Relaxed surfaces of W2S6Si (P2)

Miller indices refer to the conventional cell with roughly a = 6.3 Å, b = 5.5 Å, c = 11.9 Å, beta = 97.7°. A slab's termination, or an adsorbate's site, needn't be the most stable one. Unless it was free, the lattice is the bulk crystal's, which may come from another functional.

A (001) slab (12 S, 2 Si and 4 W atoms), relaxed in r2SCAN+rVV10 with the first 6 atoms held:
18
Lattice="5.506 0 0 0 6.3192 0 0 0 23.3363" pbc="T T F"
S 2.639 1.954 9.63
S 5.392 5.929 9.627
S 0.971 1.579 12.835
S 3.732 3.165 12.838
S 0.979 4.738 12.84
S 3.725 6.316 12.837
S 5.395 1.949 7.365
S 2.642 5.94 7.362
Si 1.265 0.781 8.498
Si 4.018 0.785 8.498
W 0.055 0 14.399
W 2.808 1.58 14.397
W 0.057 3.159 14.403
W 2.81 4.74 14.405
S 3.728 0.003 15.963
S 0.976 1.578 15.962
S 3.728 3.158 15.964
S 0.974 4.74 15.965

A (10-2) slab (36 S, 6 Si and 12 W atoms), relaxed in r2SCAN+rVV10 with the first 20 atoms held:
54
Lattice="5.506 0 0 0 16.1818 0 0 0 28.4838" pbc="T T F"
S 0.971 0.061 11.897
W 0.057 14.02 11.978
S 0.971 11.797 12.06
S 5.392 3.748 12.655
W 2.809 12.935 13.126
S 3.732 15.156 13.051
S 3.725 10.716 13.215
S 2.639 5.392 14.202
S 0.979 14.078 14.197
Si 1.263 3.767 14.283
Si 4.016 3.767 14.283
W 0.054 11.858 14.283
S 2.639 2.142 14.363
S 0.979 9.638 14.368
W 2.809 10.781 15.439
S 3.725 13 15.35
S 3.732 8.56 15.514
S 5.392 3.786 15.91
S 0.971 11.919 16.505
W 0.057 9.696 16.587
S 3.26 2.735 6.802
S 3.113 6.732 6.777
S 0.354 4.532 7.143
S 0.946 0.112 7.388
W 5.241 2.051 7.751
Si 4.477 5.866 8.147
Si 1.782 5.825 8.161
W 3.039 1.105 8.548
S 3.735 15.067 8.546
S 0.387 7.186 9.006
S 3.145 5.055 9.59
W 0.055 0 9.707
S 1.022 2.296 9.658
S 0.973 13.973 9.746
S 3.738 1.193 10.775
W 2.801 15.119 10.815
S 3.723 12.894 10.899
S 5.179 0.158 16.599
S 0.976 7.476 16.652
W 2.798 8.605 17.731
S 3.724 10.827 17.668
S 3.754 6.367 17.868
S 2.433 1.978 18.109
Si 1.053 0.354 18.215
Si 3.806 0.352 18.219
S 2.428 14.914 18.346
S 0.98 9.744 18.804
S 1.012 5.241 18.928
W 0.094 7.523 18.872
S 5.184 0.52 19.831
W 2.603 6.428 20.033
S 3.759 8.59 19.971
S 1.015 7.596 21.157
S 3.765 5.185 21.31
